Relaxed point defects in SiB3 (Imma)

Each is one defect in a periodic cell, named by the atoms that it adds and removes. Nearby atoms may have rearranged, and its site needn't be the most stable one. Unless it was free, the lattice is the bulk crystal's, which may come from another functional.

One interstitial S atom (B96SSi32, charge +1, atomic moments summing to 0.5 μB), loosely relaxed in r2SCAN:
129
Lattice="8.3643 0 6.2055 -8.3643 0 6.2055 0 -12.5546 0" pbc="T T T"
B 0.03 -11.618 1.71
B 0.031 -7.215 1.709
B 0.02 -5.409 1.679
B 0.017 -0.871 1.68
B -1.435 -12.517 2.13
B 1.481 -12.543 2.134
B -1.435 -6.316 2.128
B 1.482 -6.293 2.135
Si -1.894 -3.139 2.672
Si 1.964 -3.14 2.664
B -0.895 -11.136 3.114
B 0.963 -11.149 3.119
B -0.897 -7.699 3.111
B 0.961 -7.685 3.121
B -0.917 -4.876 3.073
B 0.943 -4.85 3.078
Si -4.108 -4.339 3.097
Si -4.121 -1.941 3.098
B -0.918 -1.404 3.075
B 0.942 -1.428 3.076
Si -1.913 -9.417 3.486
Si 1.958 -9.418 3.506
B -1.448 -6.271 4.049
B 1.491 -6.23 4.063
B 1.493 -0.05 4.061
B -1.446 -0.008 4.053
B 0.032 -11.691 4.518
B 0.027 -7.143 4.517
B 0.004 -5.344 4.482
B 0.006 -0.937 4.483
B -4.168 -11.673 4.771
B 4.22 -11.663 4.774
B -4.172 -7.16 4.771
B 4.217 -7.171 4.775
B -4.173 -5.359 4.793
B 4.3 -5.399 4.755
B -4.171 -0.919 4.793
B 4.302 -0.881 4.756
B 5.705 -12.512 5.239
B -5.637 -6.269 5.224
B -2.709 -6.27 5.228
B 5.702 -6.323 5.237
B 2.772 -6.222 5.213
B 2.774 -0.056 5.212
B -5.636 -0.009 5.223
B -2.707 -0.01 5.23
S 2.731 -3.137 5.622
Si -6.102 -9.416 5.778
Si -2.236 -9.418 5.79
Si 2.265 -9.416 5.814
Si 6.127 -9.417 5.822
B 3.455 -4.835 6.142
B 3.455 -1.443 6.142
B 3.263 -11.173 6.18
B -5.105 -11.136 6.173
B -3.245 -11.134 6.179
B 5.124 -11.129 6.196
Si -8.326 -10.601 6.221
Si 0.019 -10.609 6.21
Si -8.333 -8.232 6.221
Si 0.008 -8.224 6.21
B -5.106 -7.699 6.174
B -3.246 -7.699 6.177
B 3.26 -7.661 6.182
B 5.123 -7.706 6.195
B -5.109 -4.88 6.197
B -3.274 -4.88 6.207
B 5.228 -4.897 6.178
Si -0.288 -4.397 6.186
Si -8.328 -4.345 6.183
Si -0.291 -1.883 6.187
B -5.11 -1.401 6.195
B -3.274 -1.4 6.208
B 5.228 -1.382 6.181
Si -6.108 -3.139 6.545
Si -2.329 -3.141 6.628
Si 6.193 -3.141 6.565
B 2.743 -6.22 7.133
B 2.742 -0.057 7.132
B -5.642 -12.528 7.151
B -2.72 -12.52 7.168
B 5.688 -12.518 7.16
B -5.642 -6.305 7.153
B -2.719 -6.315 7.166
B 5.688 -6.316 7.158
Si 1.352 -3.141 7.152
B 4.189 -11.66 7.585
B -4.183 -11.612 7.581
B -4.181 -7.223 7.581
B 4.19 -7.173 7.585
B -4.184 -5.421 7.602
B 4.249 -5.371 7.591
B -4.187 -0.859 7.602
B 4.246 -0.908 7.592
B 0.008 -11.619 7.906
B 0.01 -7.215 7.907
B -0.039 -5.423 7.909
B -0.04 -0.856 7.91
B 1.469 -6.264 8.32
B 1.468 -0.015 8.319
B -1.474 -12.503 8.364
B -1.474 -6.33 8.363
Si -1.93 -3.139 8.926
B -0.902 -11.115 9.317
B 0.964 -11.142 9.292
Si -4.162 -10.602 9.277
Si 4.199 -10.615 9.269
Si -4.174 -8.233 9.278
Si 4.188 -8.217 9.268
B -0.903 -7.719 9.316
B 0.964 -7.69 9.294
B -0.939 -4.888 9.315
B 0.906 -4.887 9.33
Si -4.133 -4.345 9.284
Si 1.959 -3.139 9.326
Si -4.145 -1.936 9.285
B -0.939 -1.392 9.317
B 0.906 -1.391 9.329
Si -1.92 -9.416 9.717
Si 1.965 -9.417 9.675
B -1.435 -12.523 10.274
B -1.437 -6.31 10.273
B 1.472 -6.275 10.266
B 1.474 -0.004 10.264
B 0.03 -11.647 10.716
B 0.028 -7.186 10.716
B -0.003 -5.388 10.714
B -0.001 -0.891 10.714
Si 0.026 -1.933 12.389

One interstitial P atom (B96PSi32, charge -1), loosely relaxed in r2SCAN:
129
Lattice="8.3643 0 6.2055 -8.3643 0 6.2055 0 -12.5546 0" pbc="T T T"
Si 0.012 -10.605 0.012
Si -0.001 -8.232 0.012
B -0.105 -5.482 1.644
B -0.108 -0.798 1.643
B -0.032 -11.582 1.717
B -0.032 -7.255 1.716
B 1.414 -12.548 2.118
B 1.414 -6.289 2.119
B -1.511 -12.454 2.164
B -1.511 -6.38 2.161
Si 1.475 -3.143 2.493
Si -1.978 -3.139 2.708
B 0.754 -4.868 2.997
B 0.754 -1.415 2.994
B -0.933 -11.11 3.143
B 0.931 -11.15 3.115
Si -4.185 -10.605 3.111
Si -4.192 -8.232 3.112
B -0.936 -7.724 3.141
B 0.927 -7.686 3.117
B -1.017 -4.925 3.068
Si -4.189 -4.338 3.126
Si -4.199 -1.943 3.127
B -1.018 -1.356 3.07
Si -1.945 -9.417 3.54
Si 1.933 -9.419 3.494
B 1.454 -6.221 4.032
P 2.921 -3.141 4.001
B 1.457 -0.063 4.03
B -1.483 -12.54 4.084
B -1.486 -6.294 4.083
B 0.011 -11.692 4.522
B 0.006 -7.143 4.522
B -0.038 -5.345 4.468
B -0.036 -0.936 4.467
B -4.182 -11.683 4.802
B 4.222 -11.635 4.813
B -4.185 -7.153 4.803
B 4.218 -7.202 4.813
B 4.299 -5.448 4.846
B -4.174 -5.346 4.83
B -4.171 -0.935 4.831
B 4.301 -0.834 4.847
B -5.639 -6.255 5.25
B 2.752 -6.253 5.216
B -5.637 -0.025 5.248
B 2.755 -0.029 5.214
B 5.704 -12.495 5.307
B -2.725 -6.279 5.261
B 5.701 -6.343 5.303
B -2.722 -0.003 5.264
Si -6.117 -9.417 5.819
Si -2.252 -9.418 5.837
Si 2.235 -9.417 5.796
Si 6.139 -9.418 5.815
B -5.12 -11.146 6.201
B -3.263 -11.135 6.208
B 3.244 -11.128 6.186
B 5.121 -11.092 6.231
Si 0.02 -10.612 6.219
Si 0.008 -8.223 6.219
B -5.122 -7.691 6.204
B -3.266 -7.701 6.207
B 3.243 -7.709 6.189
B 5.117 -7.744 6.229
B -5.104 -4.865 6.236
B -3.249 -4.87 6.237
B 3.319 -4.91 6.247
Si 0.014 -4.327 6.172
Si 0.003 -1.954 6.172
Si 8.31 -1.932 6.168
B -5.104 -1.416 6.235
B -3.248 -1.41 6.239
B 3.319 -1.374 6.247
B 5.146 -4.918 6.253
B 5.146 -1.363 6.255
Si -6.142 -3.14 6.522
Si 2.356 -3.14 6.522
Si -2.241 -3.142 6.636
Si 6.11 -3.143 6.605
B -5.662 -12.547 7.175
B -2.719 -12.524 7.177
B 2.734 -12.516 7.17
B 5.638 -12.467 7.205
B 5.638 -6.37 7.203
B -5.662 -6.288 7.176
B -2.72 -6.313 7.176
B 2.735 -6.319 7.173
B -4.195 -11.623 7.608
B 4.17 -11.576 7.609
B 4.17 -7.26 7.61
B -4.195 -7.212 7.608
B -4.179 -5.415 7.638
B -4.18 -0.865 7.639
B 4.198 -5.455 7.651
B 4.195 -0.826 7.651
B 0.015 -11.614 7.918
B 0.014 -7.221 7.918
B 0.021 -5.418 7.875
B 0.019 -0.861 7.875
B -1.45 -12.526 8.347
B 1.479 -12.529 8.337
B -1.45 -6.307 8.345
B 1.478 -6.308 8.338
Si -1.89 -3.139 8.942
Si 1.951 -3.141 8.882
B -0.906 -11.135 9.326
B 0.955 -11.14 9.321
Si -4.165 -10.604 9.3
Si -4.176 -8.232 9.3
B -0.909 -7.701 9.324
B 0.952 -7.695 9.322
B -0.894 -4.871 9.284
B 0.948 -4.87 9.282
B -0.893 -1.408 9.285
B 0.949 -1.409 9.278
Si -3.975 -4.464 9.376
Si -3.978 -1.816 9.375
Si -1.915 -9.417 9.712
Si 1.944 -9.418 9.72
B -1.432 -12.549 10.288
B -1.435 -6.285 10.285
B 1.482 -6.258 10.268
B 1.486 -0.025 10.266
B 0.033 -11.678 10.724
B 0.028 -7.158 10.724
B 0.015 -5.354 10.684
B 0.019 -0.926 10.683
Si -0.042 -4.348 12.373

One interstitial P atom (B96PSi32, charge +1), loosely relaxed in r2SCAN:
129
Lattice="8.3643 0 6.2055 -8.3643 0 6.2055 0 -12.5546 0" pbc="T T T"
B 0.033 -11.618 1.704
B 0.03 -7.215 1.707
B 0.021 -5.411 1.679
B 0.02 -0.867 1.676
B -1.433 -12.516 2.121
B 1.484 -12.543 2.134
B -1.435 -6.313 2.122
B 1.481 -6.293 2.139
Si -1.896 -3.139 2.666
Si 1.97 -3.139 2.778
B -0.894 -11.135 3.108
B 0.962 -11.148 3.117
B -0.9 -7.698 3.108
B 0.957 -7.684 3.121
B -0.918 -4.875 3.07
B 0.937 -4.857 3.082
Si -4.105 -4.338 3.087
Si -4.113 -1.942 3.085
B -0.917 -1.403 3.068
B 0.937 -1.42 3.076
Si -1.91 -9.416 3.487
Si 1.957 -9.417 3.498
B -1.452 -6.269 4.048
B -1.448 -0.007 4.047
B 1.485 -6.235 4.073
B 1.49 -0.046 4.07
B 0.027 -11.689 4.514
B 0.02 -7.144 4.517
B -0.005 -5.341 4.486
B -0.002 -0.937 4.482
B -4.168 -11.674 4.765
B 4.222 -11.661 4.767
B -4.174 -7.16 4.768
B 4.214 -7.17 4.769
B -4.177 -5.359 4.789
B 4.275 -5.391 4.767
B -4.17 -0.921 4.786
B 4.284 -0.884 4.765
B 5.702 -12.523 5.22
B -5.638 -6.268 5.224
B -2.713 -6.271 5.222
B 5.694 -6.308 5.222
B 2.767 -6.233 5.222
B -5.631 -0.012 5.22
B -2.708 -0.008 5.221
B 2.774 -0.044 5.219
P 2.578 -3.126 5.66
Si -6.102 -9.417 5.772
Si -2.231 -9.417 5.789
Si 2.276 -9.416 5.808
Si 6.143 -9.416 5.793
B 3.276 -11.162 6.175
B -5.099 -11.137 6.17
B -3.242 -11.134 6.173
B 5.139 -11.127 6.181
Si -8.328 -10.604 6.21
Si 0.036 -10.609 6.203
Si -8.337 -8.229 6.213
Si 0.019 -8.224 6.205
B -5.104 -7.699 6.173
B -3.246 -7.7 6.173
B 3.27 -7.671 6.179
B 5.133 -7.704 6.181
B -5.115 -4.881 6.202
B -3.285 -4.887 6.202
B 5.205 -4.892 6.177
B 3.411 -4.821 6.154
Si -0.327 -4.335 6.174
Si -0.321 -1.955 6.161
B 3.426 -1.454 6.152
B -5.109 -1.403 6.198
B -3.275 -1.392 6.201
B 5.214 -1.38 6.177
Si -6.125 -3.139 6.529
Si 6.175 -3.139 6.559
Si -2.37 -3.146 6.656
B 5.695 -12.515 7.149
B 2.755 -6.234 7.129
B 2.762 -0.042 7.126
B -5.636 -12.529 7.154
B -2.712 -12.524 7.156
B -5.64 -6.306 7.157
B -2.716 -6.313 7.157
B 5.689 -6.314 7.15
Si 1.342 -3.138 7.386
B -4.173 -11.613 7.578
B 4.205 -11.646 7.576
B -4.176 -7.223 7.579
B 4.202 -7.184 7.578
B -4.182 -5.421 7.606
B 4.245 -5.38 7.587
B -4.179 -0.861 7.604
B 4.25 -0.895 7.585
B 0.033 -11.634 7.887
B 0.027 -7.203 7.892
B 0.001 -5.395 7.893
B 0.009 -0.892 7.889
B -1.451 -12.529 8.329
B -1.457 -6.31 8.334
B 1.487 -6.268 8.314
B 1.493 -0.014 8.31
Si -1.937 -3.14 8.941
B -0.89 -11.129 9.29
B 0.97 -11.147 9.285
Si -4.16 -10.601 9.272
Si 4.21 -10.613 9.264
Si -4.173 -8.232 9.274
Si 4.195 -8.219 9.265
B -0.896 -7.709 9.295
B 0.964 -7.689 9.29
B -0.929 -4.879 9.305
B 0.919 -4.878 9.322
Si -4.15 -4.35 9.297
Si -4.158 -1.93 9.297
B -0.925 -1.405 9.303
B 0.924 -1.404 9.318
Si 1.982 -3.142 9.61
Si -1.907 -9.418 9.688
Si 1.968 -9.418 9.671
B -1.43 -12.536 10.252
B -1.437 -6.297 10.256
B 1.474 -6.274 10.263
B 1.481 -0.009 10.257
B 0.032 -11.656 10.702
B 0.023 -7.18 10.706
B -0.003 -5.385 10.71
B 0.002 -0.897 10.707
Si 0.024 -4.344 12.392
Si 0.014 -1.935 12.39

One interstitial P atom (B96PSi32, charge +3), loosely relaxed in r2SCAN:
129
Lattice="8.3643 0 6.2055 -8.3643 0 6.2055 0 -12.5546 0" pbc="T T T"
B 0.015 -5.403 1.641
B 0.009 -0.877 1.641
B 0.01 -11.625 1.654
B 0.014 -7.21 1.654
B -1.459 -12.532 2.079
B 1.468 -12.544 2.095
B -1.455 -6.302 2.077
B 1.472 -6.292 2.098
Si -1.891 -3.14 2.643
B -0.925 -4.876 3.037
B -0.928 -1.405 3.039
B -0.923 -11.137 3.057
B 0.933 -11.136 3.061
B -0.923 -7.699 3.055
B 0.934 -7.698 3.063
B 0.925 -4.885 3.065
B 0.922 -1.395 3.063
Si 1.979 -3.14 3.195
Si -1.94 -9.417 3.435
Si 1.939 -9.419 3.447
B -1.467 -6.27 4.004
B 1.462 -6.274 4.024
B -1.468 -0.009 4.005
B 1.462 -0.007 4.022
B -0.01 -5.374 4.443
B -0.01 -0.906 4.442
B -0.003 -11.665 4.467
B -0.005 -7.169 4.468
B -4.194 -11.697 4.721
B 4.189 -11.684 4.725
B 4.188 -7.152 4.725
B -4.196 -7.14 4.721
B 4.2 -5.356 4.757
B -4.178 -5.319 4.754
B -4.178 -0.962 4.755
B 4.2 -0.925 4.758
Si -5.941 -3.147 4.888
B -2.718 -6.259 5.179
B 2.724 -6.255 5.184
B 5.659 -6.269 5.182
B -5.653 -6.249 5.184
B -5.654 -0.032 5.181
B -2.718 -0.024 5.181
B 2.723 -0.025 5.182
B 5.658 -0.013 5.185
Si -2.264 -9.42 5.742
Si 2.254 -9.417 5.747
Si 6.121 -9.419 5.745
Si -6.119 -9.417 5.753
B -5.119 -11.154 6.128
B -3.27 -11.147 6.127
B 3.257 -11.146 6.128
B 5.113 -11.139 6.132
B -5.119 -7.683 6.13
B -3.269 -7.688 6.125
B 3.258 -7.691 6.13
B 5.114 -7.696 6.129
Si -0.043 -4.375 6.128
Si -0.068 -1.9 6.129
Si 0.007 -10.601 6.166
Si -0.005 -8.234 6.166
B -3.226 -4.866 6.161
B 3.276 -4.863 6.158
B 5.131 -4.87 6.155
B -5.11 -4.843 6.177
B -5.114 -1.442 6.175
B -3.227 -1.415 6.163
B 3.272 -1.419 6.156
B 5.128 -1.411 6.157
P 2.23 -3.143 6.323
Si -2.255 -3.142 6.577
Si 6.105 -3.141 6.557
B -5.656 -12.552 7.113
B -2.717 -12.535 7.11
B 2.72 -12.546 7.102
B 5.655 -12.53 7.108
B -5.652 -6.284 7.115
B -2.714 -6.303 7.107
B 2.724 -6.289 7.104
B 5.659 -6.308 7.106
Si -6.193 -3.14 7.098
B -4.193 -11.638 7.537
B 4.183 -11.625 7.535
B -4.19 -7.198 7.537
B 4.187 -7.212 7.534
B -4.165 -5.387 7.571
B 4.199 -5.415 7.552
B -4.171 -0.896 7.572
B 4.193 -0.868 7.553
B 0.001 -5.416 7.824
B -0.007 -0.863 7.825
B 0.004 -11.617 7.855
B 0.009 -7.218 7.855
B -1.465 -12.531 8.287
B 1.467 -12.537 8.273
B -1.46 -6.302 8.283
B 1.472 -6.3 8.274
Si 1.962 -3.141 8.737
Si -1.905 -3.14 8.872
Si -4.178 -10.611 9.229
Si 4.181 -10.611 9.23
Si -4.19 -8.224 9.229
Si 4.171 -8.226 9.229
B -0.924 -4.871 9.232
B 0.934 -4.867 9.195
Si 4.268 -4.339 9.222
Si 4.254 -1.944 9.223
B -0.927 -1.41 9.235
B 0.928 -1.413 9.193
B -0.916 -11.142 9.266
B 0.938 -11.143 9.261
B -0.915 -7.695 9.263
B 0.939 -7.692 9.262
Si -4.106 -4.349 9.281
Si -4.121 -1.934 9.283
Si -1.925 -9.416 9.65
Si 1.941 -9.419 9.641
B -1.452 -6.26 10.214
B 1.473 -6.25 10.199
B -1.453 -0.019 10.217
B 1.473 -0.033 10.197
B 0.015 -5.338 10.627
B 0.015 -0.943 10.628
B 0.017 -11.69 10.668
B 0.015 -7.145 10.668
Si -0.034 -4.344 12.344
Si -0.05 -1.933 12.345
Si 0.015 -10.61 12.368
Si 0.006 -8.225 12.368

One interstitial P atom (B96PSi32, atomic moments summing to 0.5 μB), loosely relaxed in r2SCAN:
129
Lattice="8.3643 0 6.2055 -8.3643 0 6.2055 0 -12.5546 0" pbc="T T T"
B 0.026 -11.617 1.709
B 0.027 -7.216 1.709
B 0.019 -5.411 1.68
B 0.017 -0.868 1.68
B -1.438 -12.517 2.13
B 1.478 -12.539 2.136
B -1.439 -6.315 2.128
B 1.478 -6.296 2.137
Si -1.901 -3.139 2.665
Si 1.983 -3.14 2.804
B -0.9 -11.135 3.114
B 0.958 -11.146 3.119
B -0.903 -7.699 3.111
B 0.955 -7.688 3.121
B -0.917 -4.875 3.074
B 0.936 -4.859 3.082
Si -4.128 -4.339 3.087
Si -4.141 -1.941 3.088
B -0.917 -1.404 3.076
B 0.936 -1.419 3.08
Si -1.918 -9.417 3.487
Si 1.955 -9.418 3.511
B -1.452 -6.27 4.05
B 1.488 -6.239 4.066
B -1.449 -0.008 4.053
B 1.491 -0.043 4.064
B 0.026 -11.688 4.518
B 0.021 -7.146 4.518
B 0 -5.345 4.489
B 0.003 -0.935 4.49
B -4.17 -11.676 4.771
B 4.227 -11.652 4.773
B -4.174 -7.158 4.771
B 4.223 -7.182 4.774
B -4.178 -5.356 4.792
B 4.3 -5.412 4.753
B -4.175 -0.923 4.793
B 4.303 -0.867 4.753
B 5.707 -12.508 5.237
B -5.64 -6.267 5.227
B -2.713 -6.268 5.227
B 5.704 -6.327 5.236
B 2.777 -6.236 5.21
B -5.637 -0.01 5.226
B -2.71 -0.012 5.229
B 2.78 -0.041 5.208
P 2.683 -3.135 5.534
Si -6.102 -9.417 5.775
Si -2.237 -9.418 5.79
Si 2.268 -9.416 5.809
Si 6.136 -9.417 5.819
B 3.431 -4.817 6.122
B 3.432 -1.459 6.122
B 3.269 -11.164 6.177
B -5.105 -11.136 6.173
B -3.244 -11.136 6.177
B 5.133 -11.127 6.197
Si -8.327 -10.601 6.22
Si 0.022 -10.609 6.21
Si -8.335 -8.231 6.219
Si 0.01 -8.224 6.21
B -5.108 -7.698 6.174
B -3.247 -7.699 6.175
B 3.266 -7.669 6.179
B 5.129 -7.709 6.197
B -5.115 -4.878 6.204
B -3.282 -4.877 6.207
B 5.216 -4.9 6.173
Si -0.271 -4.38 6.193
Si -8.323 -4.342 6.188
Si -8.333 -1.938 6.188
Si -0.272 -1.901 6.194
B -5.114 -1.402 6.201
B -3.279 -1.404 6.208
B 5.216 -1.378 6.175
Si -6.113 -3.139 6.587
Si -2.337 -3.143 6.615
Si 6.185 -3.141 6.562
B 2.745 -6.226 7.12
B 2.746 -0.049 7.12
B -5.642 -12.526 7.155
B -2.718 -12.521 7.164
B 5.686 -12.521 7.159
B -5.643 -6.307 7.157
B -2.719 -6.315 7.163
B 5.685 -6.312 7.157
Si 1.422 -3.143 7.196
B 4.19 -11.658 7.581
B -4.18 -11.612 7.58
B -4.181 -7.224 7.58
B 4.19 -7.174 7.581
B -4.183 -5.423 7.602
B 4.237 -5.37 7.578
B -4.184 -0.858 7.602
B 4.235 -0.909 7.579
B 0.011 -11.619 7.905
B 0.011 -7.215 7.905
B -0.032 -5.422 7.902
B -0.031 -0.858 7.903
B 1.473 -6.268 8.313
B 1.474 -0.01 8.312
B -1.469 -12.504 8.359
B -1.47 -6.33 8.359
Si -1.925 -3.139 8.915
B -0.9 -11.114 9.315
B 0.966 -11.141 9.291
Si -4.157 -10.6 9.275
Si 4.199 -10.617 9.268
Si -4.171 -8.235 9.276
Si 4.186 -8.215 9.267
B -0.902 -7.719 9.314
B 0.965 -7.692 9.292
B -0.931 -4.889 9.31
B 0.91 -4.89 9.325
Si -4.114 -4.35 9.282
Si -4.126 -1.931 9.283
B -0.93 -1.391 9.311
B 0.912 -1.388 9.324
Si 1.943 -3.139 9.406
Si -1.915 -9.416 9.717
Si 1.967 -9.417 9.678
B -1.431 -12.523 10.271
B -1.434 -6.311 10.27
B 1.473 -6.278 10.264
B 1.475 -0.001 10.263
B 0.031 -11.646 10.713
B 0.029 -7.188 10.713
B 0.001 -5.389 10.713
B 0.004 -0.89 10.713

One interstitial P atom (B96PSi32, charge +2, atomic moments summing to 0.6 μB), loosely relaxed in r2SCAN:
129
Lattice="8.3643 0 6.2055 -8.3643 0 6.2055 0 -12.5546 0" pbc="T T T"
B 0.025 -11.618 1.694
B 0.027 -7.215 1.694
B 0.02 -5.415 1.671
B 0.017 -0.864 1.67
B -1.441 -12.521 2.117
B 1.483 -12.538 2.122
B -1.439 -6.311 2.115
B 1.484 -6.298 2.125
Si -1.886 -3.139 2.666
Si 1.969 -3.14 2.777
B -0.9 -11.133 3.098
B 0.956 -11.14 3.102
B -0.901 -7.702 3.095
B 0.955 -7.692 3.104
B -0.914 -4.877 3.065
B 0.943 -4.868 3.069
Si -4.097 -4.34 3.081
Si -4.109 -1.94 3.081
B -0.914 -1.403 3.067
B 0.942 -1.41 3.066
Si -1.912 -9.416 3.483
Si 1.955 -9.418 3.492
B -1.449 -6.274 4.041
B -1.447 -0.005 4.042
B 1.485 -6.251 4.056
B 1.488 -0.03 4.053
B 0.026 -11.677 4.504
B 0.021 -7.157 4.505
B 0.006 -5.361 4.47
B 0.009 -0.919 4.469
B -4.164 -11.673 4.759
B 4.214 -11.669 4.759
B -4.168 -7.161 4.76
B 4.209 -7.165 4.759
B -4.166 -5.359 4.785
B 4.249 -5.375 4.765
B -4.164 -0.92 4.785
B 4.252 -0.903 4.765
B 5.687 -12.547 5.215
B -5.627 -6.264 5.22
B -2.704 -6.274 5.214
B 5.684 -6.288 5.214
B 2.756 -6.246 5.21
B -5.625 -0.014 5.216
B -2.701 -0.006 5.215
B 2.759 -0.032 5.208
Si -6.097 -9.416 5.766
Si -2.227 -9.417 5.782
Si 2.275 -9.416 5.792
Si 6.142 -9.418 5.78
P 2.453 -3.135 5.821
Si -0.246 -4.339 6.149
Si -0.236 -1.946 6.146
B 3.272 -11.157 6.166
B -5.094 -11.136 6.164
B -3.237 -11.132 6.167
B 5.131 -11.136 6.17
Si -8.328 -10.606 6.2
Si 0.035 -10.608 6.2
Si -8.336 -8.227 6.201
Si 0.022 -8.226 6.2
B -5.095 -7.698 6.167
B -3.239 -7.701 6.166
B 3.27 -7.677 6.169
B 5.128 -7.697 6.169
B -5.098 -4.882 6.204
B -3.257 -4.888 6.192
B 5.18 -4.877 6.175
B 3.359 -4.847 6.155
B -5.098 -1.399 6.202
B -3.257 -1.39 6.193
B 3.362 -1.432 6.154
B 5.181 -1.4 6.177
Si -6.122 -3.139 6.497
Si -2.352 -3.14 6.645
Si 6.157 -3.14 6.566
B -5.63 -12.528 7.149
B -2.703 -12.526 7.148
B 5.679 -12.528 7.145
B -2.702 -6.31 7.146
B 2.749 -6.251 7.128
B 5.68 -6.306 7.143
B 2.749 -0.026 7.126
B -5.629 -6.304 7.152
B -4.166 -11.612 7.573
B 4.2 -11.644 7.57
B -4.165 -7.222 7.573
B 4.2 -7.19 7.57
B -4.165 -5.419 7.601
B 4.227 -5.381 7.584
B -4.168 -0.86 7.601
B 4.225 -0.898 7.584
Si 1.306 -3.143 7.748
B 0.038 -11.639 7.884
B 0.038 -7.195 7.886
B 0.02 -5.374 7.884
B 0.019 -0.906 7.883
B -1.447 -12.54 8.322
B -1.447 -6.294 8.322
B 1.497 -6.27 8.315
B 1.497 -0.011 8.312
Si -1.951 -3.139 8.932
B 0.968 -11.153 9.286
B -0.888 -11.141 9.288
Si -4.16 -10.602 9.266
Si 4.21 -10.612 9.259
Si -4.172 -8.232 9.266
Si 4.2 -8.222 9.259
B -0.889 -7.695 9.288
B 0.966 -7.681 9.29
B -0.933 -4.867 9.295
B 0.941 -4.845 9.302
Si -4.16 -4.347 9.288
Si -4.172 -1.931 9.288
B -0.933 -1.414 9.295
B 0.941 -1.433 9.299
Si -1.901 -9.416 9.671
Si 1.967 -9.418 9.673
Si 2.036 -3.138 9.983
B -1.437 -6.279 10.248
B -1.435 0.001 10.248
B 1.49 -0.023 10.25
B 1.488 -6.258 10.253
B 0.033 -11.677 10.7
B 0.029 -7.157 10.701
B 0 -5.358 10.697
B 0.002 -0.922 10.696
Si 0.004 -4.343 12.398
Si -0.006 -1.936 12.398

One interstitial Fe atom (B96FeSi32, charge +2, atomic moments summing to 3.5 μB), loosely relaxed in r2SCAN:
129
Lattice="8.3643 0 6.2055 -8.3643 0 6.2055 0 -12.5546 0" pbc="T T T"
Si 0.015 -10.608 0.015
Si 0.005 -8.226 0.015
B 0.002 -11.618 1.71
B 0.004 -7.216 1.71
B 0.005 -5.41 1.682
B 0.001 -0.869 1.682
B -1.458 -12.531 2.14
B 1.465 -12.532 2.137
B -1.456 -6.301 2.138
B 1.467 -6.303 2.139
Si 1.908 -3.14 2.703
Si -1.94 -3.14 2.761
B -0.925 -11.139 3.117
B 0.93 -11.14 3.116
B -0.926 -7.696 3.114
B 0.929 -7.693 3.118
B -0.928 -4.87 3.083
B 0.927 -4.87 3.088
Si -4.178 -4.339 3.124
Si -4.188 -1.941 3.124
B -0.93 -1.41 3.085
B 0.925 -1.409 3.086
Si -1.929 -9.416 3.494
Si 1.931 -9.418 3.491
B -1.464 -6.263 4.061
B 1.461 -6.258 4.064
B -1.463 -0.015 4.063
B 1.463 -0.023 4.063
B 0.003 -11.682 4.523
B -0.001 -7.152 4.522
B -0.006 -5.348 4.489
B -0.004 -0.932 4.489
B -4.18 -11.683 4.78
B 4.183 -11.669 4.778
B -4.185 -7.151 4.78
B 4.18 -7.164 4.778
B 4.181 -5.357 4.822
B -4.183 -5.347 4.815
B -4.181 -0.933 4.815
B 4.183 -0.922 4.822
B -5.647 -6.262 5.235
B -2.719 -6.264 5.233
B 2.711 -6.268 5.245
B 5.651 -6.269 5.243
Fe 4.181 -3.139 5.19
B -5.646 -0.015 5.233
B -2.718 -0.017 5.235
B 2.712 -0.01 5.243
B 5.653 -0.011 5.245
Si -6.116 -9.416 5.795
Si -2.249 -9.418 5.795
Si 2.243 -9.416 5.807
Si 6.12 -9.418 5.806
B -5.111 -11.135 6.178
B -3.253 -11.134 6.181
B 3.253 -11.136 6.183
B 5.112 -11.136 6.185
Si -0.005 -10.608 6.22
Si -0.015 -8.226 6.22
B -5.112 -7.7 6.181
B -3.254 -7.699 6.178
B 3.251 -7.698 6.185
B 5.111 -7.697 6.183
B -5.113 -4.874 6.219
B -3.251 -4.873 6.216
B 3.242 -4.887 6.245
B 5.121 -4.886 6.244
Si -8.313 -4.347 6.184
Si -0.041 -4.347 6.184
Si -8.324 -1.933 6.184
Si -0.051 -1.933 6.184
B -5.114 -1.406 6.216
B -3.252 -1.405 6.218
B 3.242 -1.393 6.244
B 5.121 -1.392 6.245
Si -6.1 -3.139 6.602
Si -2.265 -3.14 6.603
Si 6.198 -3.139 6.649
Si 2.166 -3.14 6.655
B -5.651 -12.522 7.162
B -2.716 -12.524 7.165
B 2.711 -12.518 7.178
B 5.651 -12.519 7.18
B -5.649 -6.31 7.165
B -2.714 -6.312 7.162
B 2.713 -6.315 7.18
B 5.653 -6.316 7.178
B -4.183 -11.604 7.585
B 4.181 -11.616 7.596
B -4.181 -7.23 7.585
B 4.182 -7.218 7.596
B -4.18 -5.444 7.602
B 4.183 -5.428 7.645
B 4.18 -0.851 7.645
B -4.184 -0.835 7.602
B -0.005 -11.618 7.916
B -0.003 -7.216 7.916
B -0.002 -5.41 7.887
B -0.006 -0.869 7.887
B -1.467 -12.531 8.345
B 1.455 -12.533 8.344
B -1.465 -6.302 8.342
B 1.457 -6.302 8.346
Si -1.908 -3.139 8.906
Si 1.938 -3.14 8.958
B -0.929 -11.141 9.324
B 0.925 -11.138 9.32
Si -4.177 -10.602 9.282
Si 4.189 -10.605 9.291
Si -4.188 -8.232 9.282
Si 4.175 -8.229 9.291
B -0.931 -7.694 9.322
B 0.924 -7.695 9.322
B -0.926 -4.87 9.291
B 0.929 -4.869 9.291
Si -4.17 -4.341 9.256
Si -4.195 -1.938 9.256
B -0.927 -1.41 9.293
B 0.928 -1.409 9.289
Si -1.931 -9.416 9.697
Si 1.928 -9.418 9.7
B -1.463 -6.256 10.268
B 1.462 -6.264 10.269
B -1.462 -0.021 10.27
B 1.464 -0.017 10.266
B 0.001 -11.682 10.728
B -0.003 -7.152 10.728
B 0.003 -5.347 10.694
B 0.005 -0.932 10.694
